Relaxed structures: F-43m BeTe(111)B on P21 Te2O5(100)

8 cells of BeTe(111)B on 3 of Te2O5(100), with [10-1] along [001]; the film is strained by +1.6% and −1.0% in the plane and −0.1% along its normal. The learned potential PET-MAD placed the film on the substrate, for up to three pairs of terminations. DFT then relaxed up to 6 Å on each side of the interface, with the rest of the substrate held and the rest of the film rigid, and the same atoms of each slab alone.

The interface (56 Be, 120 O and 104 Te atoms), relaxed in r2SCAN+rVV10:
280
Lattice="0 7.9026 0 -14.0423 0 0 0 0 56" pbc="T T F"
O -12.338 5.208 6.539
O -7.658 5.208 6.539
O -2.977 5.208 6.539
O -13.115 2.917 7.73
O -8.434 2.917 7.73
O -3.753 2.917 7.73
Te -12.245 4.562 8.198
Te -7.564 4.562 8.198
Te -2.884 4.562 8.198
Te -13.951 1.402 8.752
Te -9.271 1.402 8.752
Te -4.59 1.402 8.752
O -11.213 6.149 8.755
O -6.532 6.149 8.755
O -1.852 6.149 8.755
O -12.262 0.601 8.919
O -7.582 0.601 8.919
O -2.901 0.601 8.919
O -10.952 3.527 9.221
O -6.271 3.527 9.221
O -1.591 3.527 9.221
O -13.393 5.089 9.659
O -8.712 5.089 9.659
O -4.031 5.089 9.659
O -9.945 0.105 10.293
O -5.264 0.105 10.293
O -0.583 0.105 10.293
O -13.556 2.457 10.333
O -8.875 2.457 10.333
O -4.194 2.457 10.333
Te -11.617 7.148 10.337
Te -6.937 7.148 10.337
Te -2.256 7.148 10.337
Te -9.877 3.996 10.851
Te -5.196 3.996 10.851
Te -0.515 3.996 10.851
O -10.739 5.565 11.363
O -6.058 5.565 11.363
O -1.377 5.565 11.363
O -10.989 2.798 11.892
O -6.308 2.798 11.892
O -1.627 2.798 11.892
O -13.309 4.26 12.285
O -8.628 4.26 12.285
O -3.948 4.26 12.285
O -13.058 1.481 12.925
O -8.377 1.481 12.925
O -3.696 1.481 12.925
Te -12.207 3.074 13.364
Te -7.526 3.074 13.364
Te -2.845 3.074 13.364
O -11.264 4.661 13.866
O -6.583 4.661 13.866
O -1.902 4.661 13.866
Te -14.033 7.883 13.949
Te -9.352 7.883 13.949
Te -4.672 7.883 13.949
O -12.39 6.994 14.035
O -7.709 6.994 14.035
O -3.029 6.994 14.035
O -10.978 2.071 14.506
O -6.297 2.071 14.506
O -1.616 2.071 14.506
O -13.318 3.552 14.895
O -8.637 3.552 14.895
O -3.957 3.552 14.895
O -10.05 6.532 15.366
O -5.369 6.532 15.366
O -0.688 6.532 15.366
O -13.604 0.962 15.535
O -8.923 0.962 15.535
O -4.242 0.962 15.535
Te -11.693 5.642 15.451
Te -7.012 5.642 15.451
Te -2.331 5.642 15.451
Te -9.866 2.549 16.036
Te -5.185 2.549 16.036
Te -0.505 2.549 16.036
O -10.717 4.142 16.475
O -6.036 4.142 16.475
O -1.356 4.142 16.475
O -10.992 1.407 17.102
O -6.311 1.407 17.102
O -1.63 1.407 17.102
O -13.332 2.811 17.482
O -8.651 2.811 17.482
O -3.97 2.811 17.482
O -13.058 0.075 18.109
O -8.377 0.075 18.109
O -3.696 0.075 18.109
Te -12.207 1.668 18.548
Te -7.526 1.668 18.548
Te -2.845 1.668 18.548
O -11.264 3.255 19.049
O -6.583 3.255 19.049
O -1.902 3.255 19.049
Te -14.033 6.478 19.133
Te -9.352 6.478 19.133
Te -4.672 6.478 19.133
O -12.39 5.588 19.218
O -7.709 5.588 19.218
O -3.029 5.588 19.218
O -10.978 0.666 19.689
O -6.297 0.666 19.689
O -1.616 0.666 19.689
O -13.318 2.146 20.078
O -8.637 2.146 20.078
O -3.957 2.146 20.078
O -10.05 5.126 20.549
O -5.369 5.126 20.549
O -0.688 5.126 20.549
Te -11.693 4.237 20.634
Te -7.012 4.237 20.634
Te -2.331 4.237 20.634
O -13.604 7.459 20.718
O -8.923 7.459 20.718
O -4.242 7.459 20.718
Te -9.866 1.143 21.22
Te -5.185 1.143 21.22
Te -0.505 1.143 21.22
O -10.717 2.736 21.659
O -6.036 2.736 21.659
O -1.356 2.736 21.659
O -1.572 0.03 22.363
O -10.972 7.89 22.353
O -6.256 7.893 22.366
O -13.288 1.436 22.616
O -8.61 1.435 22.612
O -3.919 1.449 22.642
O -8.426 6.603 23.301
O -3.661 6.626 23.265
O -13.059 6.634 23.396
Te -7.574 0.279 23.744
Te -2.833 0.322 23.765
Te -12.183 0.397 23.798
O -11.104 1.927 24.221
O -6.64 1.881 24.223
O -12.608 4.036 24.223
O -8.002 4.158 24.169
Te -4.763 5.145 24.169
O -3.236 4.073 24.257
Te -14.039 5.222 24.273
Te -9.602 5.183 24.338
O -1.988 1.909 24.477
O -6.436 7.131 25.016
O -11.081 7.172 25.031
O -1.661 7.27 24.968
O -8.75 0.797 25.197
O -4.187 0.773 25.17
O -13.211 1.002 25.245
Te -7.291 3.005 25.637
O -5.668 3.915 25.616
O -10.231 3.872 25.724
Te -11.82 2.789 25.795
O -4.256 5.986 25.801
Te -2.868 2.858 25.941
O -8.974 6.076 25.941
O -13.761 5.752 26.064
O -1.28 3.788 26.308
Te -5.178 7.614 26.4
Te -9.866 7.711 26.492
O -6.309 1.411 26.822
Te -0.91 7.863 26.751
O -10.798 1.402 26.872
Be -0.913 5.153 26.977
O -2.31 1.203 27.097
O -1.789 6.355 27.473
O -8.542 0.138 27.763
Be -7.327 0.973 27.869
O -10.855 6.756 27.869
Te -6.977 5.083 29.626
Te -10.452 3.121 29.697
Te -3.467 3.128 29.743
Te -13.982 5.003 29.715
Te -14.015 1.092 29.814
Te -10.535 7.021 29.837
Te -3.446 7.038 30.092
Te -6.928 1.178 30.154
Be -11.693 1.224 30.505
Be -1.175 3.092 30.544
Be -4.728 5.03 30.516
Be -4.564 1.205 30.615
Be -8.202 3.226 30.618
Be -11.72 4.962 30.557
Be -8.088 6.983 30.573
Be -1.072 6.969 30.573
Te -11.67 1.111 33.012
Te -1.15 3.094 33.043
Te -11.677 5.082 33.035
Te -4.657 5.079 33.048
Te -8.195 7.029 33.048
Te -4.629 1.124 33.107
Te -8.174 3.123 33.082
Te -1.141 7.048 33.075
Be -9.357 1.124 33.843
Be -2.336 1.124 33.843
Be -12.867 3.099 33.843
Be -5.846 3.099 33.843
Be -9.357 5.075 33.843
Be -2.336 5.075 33.843
Be -12.867 7.051 33.843
Be -5.846 7.051 33.843
Te -9.344 1.123 36.288
Te -2.323 1.123 36.288
Te -12.855 3.099 36.288
Te -5.834 3.099 36.288
Te -9.344 5.075 36.288
Te -2.323 5.075 36.288
Te -12.855 7.05 36.288
Te -5.834 7.05 36.288
Be -14.037 1.124 37.1
Be -7.016 1.124 37.1
Be -10.527 3.099 37.1
Be -3.506 3.099 37.1
Be -14.037 5.075 37.1
Be -7.016 5.075 37.1
Be -10.527 7.051 37.1
Be -3.506 7.051 37.1
Te -14.025 1.123 39.546
Te -7.004 1.123 39.546
Te -10.514 3.099 39.546
Te -3.493 3.099 39.546
Te -14.025 5.075 39.546
Te -7.004 5.075 39.546
Te -10.514 7.05 39.546
Te -3.493 7.05 39.546
Be -11.697 1.124 40.357
Be -4.676 1.124 40.357
Be -8.187 3.099 40.357
Be -1.165 3.099 40.357
Be -11.697 5.075 40.357
Be -4.676 5.075 40.357
Be -8.187 7.051 40.357
Be -1.165 7.051 40.357
Te -11.685 1.123 42.803
Te -4.663 1.123 42.803
Te -8.174 3.099 42.803
Te -1.153 3.099 42.803
Te -11.685 5.075 42.803
Te -4.663 5.075 42.803
Te -8.174 7.05 42.803
Te -1.153 7.05 42.803
Be -9.357 1.124 43.614
Be -2.336 1.124 43.614
Be -12.867 3.099 43.614
Be -5.846 3.099 43.614
Be -9.357 5.075 43.614
Be -2.336 5.075 43.614
Be -12.867 7.051 43.614
Be -5.846 7.051 43.614
Te -9.361 1.116 46.044
Te -2.339 1.134 46.044
Te -12.882 3.101 46.042
Te -9.36 5.085 46.044
Te -2.34 5.068 46.044
Te -5.86 7.052 46.042
Te -5.856 3.1 46.05
Te -12.877 7.051 46.05
Be -10.55 3.102 46.799
Be -3.529 7.053 46.799
Be -7.041 1.126 46.899
Be -0.018 1.124 46.897
Be -3.535 3.102 46.897
Be -7.039 5.076 46.897
Be -0.019 5.078 46.899
Be -10.557 7.053 46.897
Te -10.563 3.1 49.299
Te -3.542 7.051 49.299
Be -11.819 1.011 49.408
Te -7.111 1.005 49.356
Be -4.796 1.236 49.407
Te -0.092 1.248 49.355
Be -8.104 3.101 49.413
Te -3.421 3.099 49.36
Be -4.798 4.962 49.408
Te -0.09 4.956 49.356
Be -11.817 5.187 49.407
Te -7.113 5.199 49.355
Te -10.442 7.05 49.36
Be -1.083 7.052 49.413

The strained slab of F-43m BeTe(111)B alone (56 Be and 56 Te atoms), relaxed in r2SCAN+rVV10:
112
Lattice="0 7.9026 0 -14.0423 0 0 0 0 33.6" pbc="T T F"
Te -7.013 1.143 6.909
Te 0 1.143 6.891
Te -3.531 3.082 6.895
Te -10.551 3.154 6.899
Te -14.037 5.094 6.907
Te -7.018 5.094 6.89
Te -10.552 7.032 6.899
Te -3.531 7.106 6.895
Be -9.361 1.142 7.3
Be -2.342 5.093 7.31
Be -11.825 1.142 7.865
Be -1.128 3.018 7.879
Be -8.147 3.219 7.88
Be -4.802 5.094 7.865
Be -8.147 6.969 7.88
Be -1.128 7.169 7.879
Be -4.695 1.143 8.002
Be -11.721 5.094 8.002
Te -11.736 1.146 10.321
Te -8.222 3.125 10.328
Te -1.201 3.117 10.328
Te -4.715 5.097 10.322
Te -8.223 7.068 10.328
Te -1.201 7.077 10.328
Te -4.713 1.145 10.373
Te -11.734 5.097 10.373
Be -9.412 1.146 11.147
Be -2.391 1.146 11.147
Be -12.923 3.122 11.147
Be -5.902 3.122 11.147
Be -9.412 5.097 11.147
Be -2.391 5.097 11.147
Be -12.923 7.073 11.147
Be -5.902 7.073 11.147
Te -9.4 1.146 13.593
Te -2.379 1.146 13.593
Te -12.911 3.121 13.593
Te -5.889 3.121 13.593
Te -9.4 5.097 13.593
Te -2.379 5.097 13.593
Te -12.911 7.073 13.593
Te -5.889 7.073 13.593
Be -7.072 1.146 14.404
Be -0.051 1.146 14.404
Be -10.583 3.122 14.404
Be -3.561 3.122 14.404
Be -7.072 5.097 14.404
Be -0.051 5.097 14.404
Be -10.583 7.073 14.404
Be -3.561 7.073 14.404
Te -7.06 1.146 16.85
Te -0.038 1.146 16.85
Te -10.57 3.121 16.85
Te -3.549 3.121 16.85
Te -7.06 5.097 16.85
Te -0.038 5.097 16.85
Te -10.57 7.073 16.85
Te -3.549 7.073 16.85
Be -11.753 1.146 17.662
Be -4.732 1.146 17.662
Be -8.242 3.122 17.662
Be -1.221 3.122 17.662
Be -11.753 5.097 17.662
Be -4.732 5.097 17.662
Be -8.242 7.073 17.662
Be -1.221 7.073 17.662
Te -11.74 1.146 20.107
Te -4.719 1.146 20.107
Te -8.23 3.121 20.107
Te -1.209 3.121 20.107
Te -11.74 5.097 20.107
Te -4.719 5.097 20.107
Te -8.23 7.073 20.107
Te -1.209 7.073 20.107
Be -9.412 1.146 20.919
Be -2.391 1.146 20.919
Be -12.923 3.122 20.919
Be -5.902 3.122 20.919
Be -9.412 5.097 20.919
Be -2.391 5.097 20.919
Be -12.923 7.073 20.919
Be -5.902 7.073 20.919
Te -9.417 1.139 23.349
Te -2.395 1.156 23.348
Te -12.937 3.123 23.347
Te -9.416 5.108 23.348
Te -2.396 5.09 23.349
Te -5.916 7.075 23.347
Te -5.911 3.122 23.355
Te -12.932 7.073 23.355
Be -10.606 3.124 24.104
Be -3.585 7.076 24.104
Be -7.096 1.149 24.203
Be -0.074 1.147 24.202
Be -3.591 3.124 24.202
Be -7.095 5.098 24.202
Be -0.075 5.1 24.203
Be -10.612 7.075 24.202
Te -10.619 3.122 26.603
Te -3.598 7.073 26.603
Be -11.875 1.033 26.713
Te -7.167 1.027 26.661
Be -4.852 1.258 26.712
Te -0.147 1.27 26.659
Be -8.16 3.123 26.717
Te -3.477 3.121 26.664
Be -4.854 4.985 26.713
Te -0.146 4.979 26.661
Be -11.873 5.21 26.712
Te -7.169 5.221 26.659
Te -10.498 7.073 26.664
Be -1.138 7.075 26.717

The interface (56 Be, 120 O and 104 Te atoms), relaxed in r2SCAN+rVV10:
280
Lattice="0 7.9026 0 -14.0423 0 0 0 0 56" pbc="T T F"
O -11.747 4.751 6.567
O -7.066 4.751 6.567
O -2.385 4.751 6.567
O -13.232 2.86 7.83
O -8.551 2.86 7.83
O -3.87 2.86 7.83
Te -12.197 4.409 8.258
Te -7.516 4.409 8.258
Te -2.836 4.409 8.258
O -11.296 6.081 8.8
O -6.616 6.081 8.8
O -1.935 6.081 8.8
Te -9.422 1.364 8.864
Te -4.742 1.364 8.864
Te -0.061 1.364 8.864
O -12.449 0.471 8.969
O -7.768 0.471 8.969
O -3.087 0.471 8.969
O -11.009 3.404 9.394
O -6.329 3.404 9.394
O -1.648 3.404 9.394
O -13.425 5 9.675
O -8.745 5 9.675
O -4.064 5 9.675
O -10.131 0.094 10.393
O -5.451 0.094 10.393
O -0.77 0.094 10.393
O -13.584 2.379 10.441
O -8.903 2.379 10.441
O -4.222 2.379 10.441
Te -11.758 7.048 10.39
Te -7.077 7.048 10.39
Te -2.396 7.048 10.39
Te -9.872 3.946 10.95
Te -5.192 3.946 10.95
Te -0.511 3.946 10.95
O -10.744 5.524 11.412
O -6.063 5.524 11.412
O -1.383 5.524 11.412
O -10.964 2.778 12.038
O -6.283 2.778 12.038
O -1.602 2.778 12.038
O -13.286 4.254 12.359
O -8.606 4.254 12.359
O -3.925 4.254 12.359
O -13.058 1.481 13.037
O -8.377 1.481 13.037
O -3.696 1.481 13.037
Te -12.207 3.074 13.476
Te -7.526 3.074 13.476
Te -2.845 3.074 13.476
O -11.264 4.661 13.977
O -6.583 4.661 13.977
O -1.902 4.661 13.977
O -12.39 6.994 14.146
O -7.709 6.994 14.146
O -3.029 6.994 14.146
Te -14.033 7.883 14.061
Te -9.352 7.883 14.061
Te -4.672 7.883 14.061
O -10.978 2.071 14.617
O -6.297 2.071 14.617
O -1.616 2.071 14.617
O -13.318 3.552 15.006
O -8.637 3.552 15.006
O -3.957 3.552 15.006
O -10.05 6.532 15.477
O -5.369 6.532 15.477
O -0.688 6.532 15.477
O -13.604 0.962 15.646
O -8.923 0.962 15.646
O -4.242 0.962 15.646
Te -11.693 5.642 15.562
Te -7.012 5.642 15.562
Te -2.331 5.642 15.562
Te -9.866 2.549 16.148
Te -5.185 2.549 16.148
Te -0.505 2.549 16.148
O -10.717 4.142 16.586
O -6.036 4.142 16.586
O -1.356 4.142 16.586
O -10.992 1.407 17.213
O -6.311 1.407 17.213
O -1.63 1.407 17.213
O -13.332 2.811 17.594
O -8.651 2.811 17.594
O -3.97 2.811 17.594
O -13.058 0.075 18.22
O -8.377 0.075 18.22
O -3.696 0.075 18.22
Te -12.207 1.668 18.659
Te -7.526 1.668 18.659
Te -2.845 1.668 18.659
O -11.264 3.255 19.16
O -6.583 3.255 19.16
O -1.902 3.255 19.16
Te -14.033 6.478 19.244
Te -9.352 6.478 19.244
Te -4.672 6.478 19.244
O -12.39 5.588 19.329
O -7.709 5.588 19.329
O -3.029 5.588 19.329
O -10.978 0.666 19.8
O -6.297 0.666 19.8
O -1.616 0.666 19.8
O -13.318 2.146 20.189
O -8.637 2.146 20.189
O -3.957 2.146 20.189
Te -11.693 4.237 20.746
Te -7.012 4.237 20.746
Te -2.331 4.237 20.746
O -10.05 5.126 20.66
O -5.369 5.126 20.66
O -0.688 5.126 20.66
O -13.604 7.459 20.829
O -8.923 7.459 20.829
O -4.242 7.459 20.829
Te -9.866 1.143 21.331
Te -5.185 1.143 21.331
Te -0.505 1.143 21.331
O -10.717 2.736 21.77
O -6.036 2.736 21.77
O -1.356 2.736 21.77
O -1.634 0.014 22.391
O -11.006 7.881 22.408
O -6.28 0.014 22.453
O -13.368 1.398 22.8
O -8.658 1.391 22.798
O -3.938 1.444 22.775
O -13.069 6.543 23.3
O -3.779 6.638 23.335
O -8.356 6.597 23.368
Te -12.24 0.257 23.848
Te -7.519 0.265 23.906
Te -2.837 0.273 23.854
O -12.713 4.014 24.197
O -7.982 4.087 24.239
O -11.305 1.854 24.297
O -3.353 4.13 24.281
Te -0.089 5.232 24.292
O -6.618 1.883 24.393
Te -9.516 5.222 24.362
Te -4.922 5.345 24.363
O -1.966 1.897 24.514
O -1.671 7.179 24.942
O -11.046 7.171 25.021
O -6.314 7.183 25.109
O -4.08 0.817 25.341
O -13.372 0.639 25.388
O -8.713 0.788 25.425
Te -11.886 2.897 25.797
Te -7.299 3.026 25.776
Te -2.912 3.004 25.76
O -10.323 3.908 25.775
O -5.672 3.948 25.799
O -13.559 5.901 25.943
O -8.923 6.042 25.94
O -4.155 6.034 25.938
O -1.23 3.843 26.178
Te -9.974 7.773 26.586
Te -0.45 7.604 26.733
Te -5.016 7.751 26.727
O -11.001 1.522 26.878
O -6.321 1.409 27.017
Be -0.432 2.984 27.179
O -0.672 1.543 27.354
O -3.432 0.969 27.807
O -12.9 7.392 27.965
O -8.754 1.233 28.217
Be -7.21 1.27 28.249
Te -13.494 3.506 29.51
Te -9.931 5.392 29.501
Te -2.942 5.37 29.506
Te -3.07 1.313 29.712
Te -6.469 3.433 29.684
Te -9.749 1.455 29.933
Te -6.466 7.349 29.879
Te -13.344 7.407 29.879
Be -0.606 1.529 30.323
Be -11.146 3.534 30.339
Be -4.147 3.466 30.416
Be -0.701 5.368 30.449
Be -7.737 5.343 30.528
Be -10.965 7.263 30.538
Be -4.124 7.195 30.574
Be -7.445 1.501 30.807
Te -0.585 1.406 32.87
Te -11.098 3.358 32.868
Te -4.068 3.368 32.913
Te -0.562 5.371 32.926
Te -7.607 5.354 32.974
Te -11.078 7.339 32.974
Te -4.071 7.321 32.995
Te -7.568 1.416 33.134
Be -12.283 1.405 33.769
Be -5.262 1.405 33.769
Be -8.773 3.38 33.769
Be -1.752 3.38 33.769
Be -12.283 5.356 33.769
Be -5.262 5.356 33.769
Be -8.773 7.332 33.769
Be -1.752 7.332 33.769
Te -12.271 1.404 36.214
Te -5.25 1.404 36.214
Te -8.76 3.38 36.214
Te -1.739 3.38 36.214
Te -12.271 5.356 36.214
Te -5.25 5.356 36.214
Te -8.76 7.331 36.214
Te -1.739 7.331 36.214
Be -9.943 1.405 37.026
Be -2.922 1.405 37.026
Be -13.454 3.38 37.026
Be -6.432 3.38 37.026
Be -9.943 5.356 37.026
Be -2.922 5.356 37.026
Be -13.454 7.332 37.026
Be -6.432 7.332 37.026
Te -9.931 1.404 39.472
Te -2.909 1.404 39.472
Te -13.441 3.38 39.472
Te -6.42 3.38 39.472
Te -9.931 5.356 39.472
Te -2.909 5.356 39.472
Te -13.441 7.331 39.472
Te -6.42 7.331 39.472
Be -7.603 1.405 40.283
Be -0.582 1.405 40.283
Be -11.113 3.38 40.283
Be -4.092 3.38 40.283
Be -7.603 5.356 40.283
Be -0.582 5.356 40.283
Be -11.113 7.332 40.283
Be -4.092 7.332 40.283
Te -7.59 1.404 42.729
Te -0.569 1.404 42.729
Te -11.101 3.38 42.729
Te -4.08 3.38 42.729
Te -7.59 5.356 42.729
Te -0.569 5.356 42.729
Te -11.101 7.331 42.729
Te -4.08 7.331 42.729
Be -12.283 1.405 43.54
Be -5.262 1.405 43.54
Be -8.773 3.38 43.54
Be -1.752 3.38 43.54
Be -12.283 5.356 43.54
Be -5.262 5.356 43.54
Be -8.773 7.332 43.54
Be -1.752 7.332 43.54
Te -12.298 1.406 45.968
Te -5.272 1.405 45.976
Te -8.777 3.391 45.97
Te -1.756 3.373 45.97
Te -12.293 5.356 45.976
Te -5.276 5.358 45.968
Te -8.777 7.324 45.97
Te -1.755 7.342 45.97
Be -9.966 1.407 46.725
Be -2.945 5.359 46.725
Be -2.952 1.407 46.823
Be -13.478 3.383 46.825
Be -6.455 3.381 46.823
Be -9.973 5.358 46.823
Be -13.476 7.332 46.823
Be -6.457 7.334 46.825
Te -9.979 1.405 49.225
Te -2.958 5.356 49.225
Be -7.52 1.406 49.339
Te -2.837 1.404 49.286
Te -13.549 3.262 49.282
Be -4.214 3.268 49.334
Be -11.234 3.493 49.333
Te -6.529 3.504 49.28
Te -9.858 5.356 49.286
Be -0.499 5.358 49.339
Be -11.235 7.219 49.334
Te -6.527 7.213 49.282
Be -4.212 7.444 49.333
Te -13.55 7.456 49.28

The interface (56 Be, 120 O and 104 Te atoms), relaxed in r2SCAN+rVV10:
280
Lattice="0 7.9026 0 -14.0423 0 0 0 0 60.48" pbc="T T F"
O -11.747 4.751 7.218
O -7.066 4.751 7.218
O -2.385 4.751 7.218
O -13.232 2.86 8.48
O -8.551 2.86 8.48
O -3.87 2.86 8.48
Te -12.197 4.409 8.909
Te -7.516 4.409 8.909
Te -2.836 4.409 8.909
Te -9.422 1.364 9.514
Te -4.742 1.364 9.514
Te -0.061 1.364 9.514
O -11.296 6.081 9.451
O -6.616 6.081 9.451
O -1.935 6.081 9.451
O -12.449 0.471 9.619
O -7.768 0.471 9.619
O -3.087 0.471 9.619
O -11.009 3.404 10.044
O -6.329 3.404 10.044
O -1.648 3.404 10.044
O -13.425 5 10.325
O -8.745 5 10.325
O -4.064 5 10.325
O -10.131 0.094 11.043
O -5.451 0.094 11.043
O -0.77 0.094 11.043
Te -11.758 7.048 11.041
Te -7.077 7.048 11.041
Te -2.396 7.048 11.041
O -13.584 2.379 11.091
O -8.903 2.379 11.091
O -4.222 2.379 11.091
Te -9.872 3.946 11.601
Te -5.192 3.946 11.601
Te -0.511 3.946 11.601
O -10.744 5.524 12.062
O -6.063 5.524 12.062
O -1.383 5.524 12.062
O -10.964 2.778 12.688
O -6.283 2.778 12.688
O -1.602 2.778 12.688
O -13.286 4.254 13.009
O -8.606 4.254 13.009
O -3.925 4.254 13.009
O -13.058 1.481 13.687
O -8.377 1.481 13.687
O -3.696 1.481 13.687
Te -12.207 3.074 14.126
Te -7.526 3.074 14.126
Te -2.845 3.074 14.126
O -11.264 4.661 14.627
O -6.583 4.661 14.627
O -1.902 4.661 14.627
Te -14.033 7.883 14.711
Te -9.352 7.883 14.711
Te -4.672 7.883 14.711
O -12.39 6.994 14.796
O -7.709 6.994 14.796
O -3.029 6.994 14.796
O -10.978 2.071 15.267
O -6.297 2.071 15.267
O -1.616 2.071 15.267
O -13.318 3.552 15.656
O -8.637 3.552 15.656
O -3.957 3.552 15.656
O -10.05 6.532 16.127
O -5.369 6.532 16.127
O -0.688 6.532 16.127
Te -11.693 5.642 16.213
Te -7.012 5.642 16.213
Te -2.331 5.642 16.213
O -13.604 0.962 16.296
O -8.923 0.962 16.296
O -4.242 0.962 16.296
Te -9.866 2.549 16.798
Te -5.185 2.549 16.798
Te -0.505 2.549 16.798
O -10.717 4.142 17.237
O -6.036 4.142 17.237
O -1.356 4.142 17.237
O -10.992 1.407 17.863
O -6.311 1.407 17.863
O -1.63 1.407 17.863
O -13.332 2.811 18.244
O -8.651 2.811 18.244
O -3.97 2.811 18.244
O -13.058 0.075 18.87
O -8.377 0.075 18.87
O -3.696 0.075 18.87
Te -12.207 1.668 19.309
Te -7.526 1.668 19.309
Te -2.845 1.668 19.309
O -11.264 3.255 19.811
O -6.583 3.255 19.811
O -1.902 3.255 19.811
Te -14.033 6.478 19.894
Te -9.352 6.478 19.894
Te -4.672 6.478 19.894
O -12.39 5.588 19.98
O -7.709 5.588 19.98
O -3.029 5.588 19.98
O -10.978 0.666 20.451
O -6.297 0.666 20.451
O -1.616 0.666 20.451
O -13.318 2.146 20.84
O -8.637 2.146 20.84
O -3.957 2.146 20.84
O -10.05 5.126 21.311
O -5.369 5.126 21.311
O -0.688 5.126 21.311
Te -11.693 4.237 21.396
Te -7.012 4.237 21.396
Te -2.331 4.237 21.396
O -13.604 7.459 21.48
O -8.923 7.459 21.48
O -4.242 7.459 21.48
Te -9.866 1.143 21.981
Te -5.185 1.143 21.981
Te -0.505 1.143 21.981
O -10.717 2.736 22.42
O -6.036 2.736 22.42
O -1.356 2.736 22.42
O -6.326 7.839 22.96
O -10.975 0.006 23.116
O -1.612 0.016 23.082
O -13.314 1.442 23.425
O -8.633 1.416 23.424
O -4.007 1.374 23.474
O -3.691 6.548 23.998
O -8.512 6.629 24.026
O -13.033 6.548 24.051
Te -7.478 0.23 24.42
Te -2.862 0.218 24.55
Te -12.277 0.264 24.509
O -7.875 4.084 24.917
Te -9.436 5.046 24.937
O -6.552 1.811 24.967
O -12.697 4.011 25.008
O -3.12 4.046 25.016
Te -4.687 5.068 25.035
O -11.241 1.777 25.113
O -1.932 1.806 25.079
Te -0.222 5.196 25.145
O -6.347 7.102 25.554
O -1.627 7.141 25.674
O -11.101 7.102 25.803
O -8.592 0.734 26.01
O -13.397 0.778 26.031
O -4.014 0.665 26.125
Te -11.951 2.969 26.444
O -10.315 3.868 26.436
Te -7.061 2.801 26.548
O -5.493 3.8 26.489
Te -2.457 2.833 26.619
O -0.907 3.917 26.564
O -8.932 5.955 26.624
O -4.154 5.976 26.617
O -13.517 6.018 26.657
Te -9.762 7.612 27.029
Te -5.279 7.561 27.25
Te -0.489 7.74 27.36
O -6.18 1.425 27.622
O -1.305 1.598 27.686
O -10.461 1.311 27.81
O -12.845 0.234 28.528
O -3.946 0.243 28.793
O -9.208 7.403 28.815
Be -9.812 0.904 29.199
Te -8.399 2.677 30.107
Te -4.877 4.184 30.083
Te -12.059 4.247 30.188
Te -12.18 0.238 30.346
Te -1.45 6.112 30.314
Te -4.842 0.346 30.504
Be -6.232 2.457 31.122
Be -12.773 2.329 31.317
Be -9.976 3.852 31.312
Be -13.24 6.097 31.256
Be -5.572 6.074 31.253
Be -2.939 4.627 31.352
Be -2.754 7.648 31.486
Te -9.694 0.259 33.482
Te -6.168 2.218 33.581
Te -6.166 6.192 33.594
Te -13.172 2.251 33.672
Te -9.677 4.241 33.659
Te -2.648 4.171 33.672
Te -13.149 6.187 33.671
Te -2.603 0.264 33.76
Be -7.446 0.278 34.4
Be -7.347 4.189 34.418
Be -0.262 0.244 34.472
Be -10.786 2.182 34.451
Be -3.886 2.23 34.461
Be -0.303 4.236 34.461
Be -3.845 6.163 34.474
Be -10.812 6.264 34.455
Te -7.351 0.258 36.897
Te -0.33 0.258 36.897
Te -10.861 2.233 36.897
Te -3.84 2.233 36.897
Te -7.351 4.209 36.897
Te -0.33 4.209 36.897
Te -10.861 6.185 36.897
Te -3.84 6.185 36.897
Be -12.044 0.258 37.709
Be -5.023 0.258 37.709
Be -8.534 2.234 37.709
Be -1.512 2.234 37.709
Be -12.044 4.209 37.709
Be -5.023 4.209 37.709
Be -8.534 6.185 37.709
Be -1.512 6.185 37.709
Te -12.032 0.258 40.154
Te -5.011 0.258 40.154
Te -8.521 2.233 40.154
Te -1.5 2.233 40.154
Te -12.032 4.209 40.154
Te -5.011 4.209 40.154
Te -8.521 6.185 40.154
Te -1.5 6.185 40.154
Be -9.704 0.258 40.966
Be -2.683 0.258 40.966
Be -13.214 2.234 40.966
Be -6.193 2.234 40.966
Be -9.704 4.209 40.966
Be -2.683 4.209 40.966
Be -13.214 6.185 40.966
Be -6.193 6.185 40.966
Te -9.691 0.258 43.411
Te -2.67 0.258 43.411
Te -13.202 2.233 43.411
Te -6.181 2.233 43.411
Te -9.691 4.209 43.411
Te -2.67 4.209 43.411
Te -13.202 6.185 43.411
Te -6.181 6.185 43.411
Be -7.363 0.258 44.223
Be -0.342 0.258 44.223
Be -10.874 2.234 44.223
Be -3.853 2.234 44.223
Be -7.363 4.209 44.223
Be -0.342 4.209 44.223
Be -10.874 6.185 44.223
Be -3.853 6.185 44.223
Te -7.351 0.258 46.668
Te -0.33 0.258 46.668
Te -10.861 2.233 46.668
Te -3.84 2.233 46.668
Te -7.351 4.209 46.668
Te -0.33 4.209 46.668
Te -10.861 6.185 46.668
Te -3.84 6.185 46.668
Be -12.047 0.259 47.434
Be -5.029 0.259 47.426
Be -12.05 4.21 47.426
Be -5.026 4.21 47.434
Be -8.539 2.238 47.452
Be -1.517 2.231 47.453
Be -8.539 6.182 47.453
Be -1.517 6.189 47.452
Te -4.997 0.259 49.904
Te -12.018 4.21 49.904
Te -12.046 0.257 50.026
Te -1.558 2.171 49.966
Te -8.578 2.299 49.961
Te -5.025 4.208 50.026
Te -8.579 6.122 49.966
Te -1.556 6.25 49.961
Be -9.659 0.259 50.22
Be -6.258 2.183 50.201
Be -13.278 2.284 50.205
Be -2.638 4.211 50.22
Be -13.28 6.134 50.201
Be -6.257 6.235 50.205
Be -2.769 0.258 51.059
Be -9.79 4.21 51.059
Te -2.993 0.242 53.271
Te -10.014 4.193 53.271
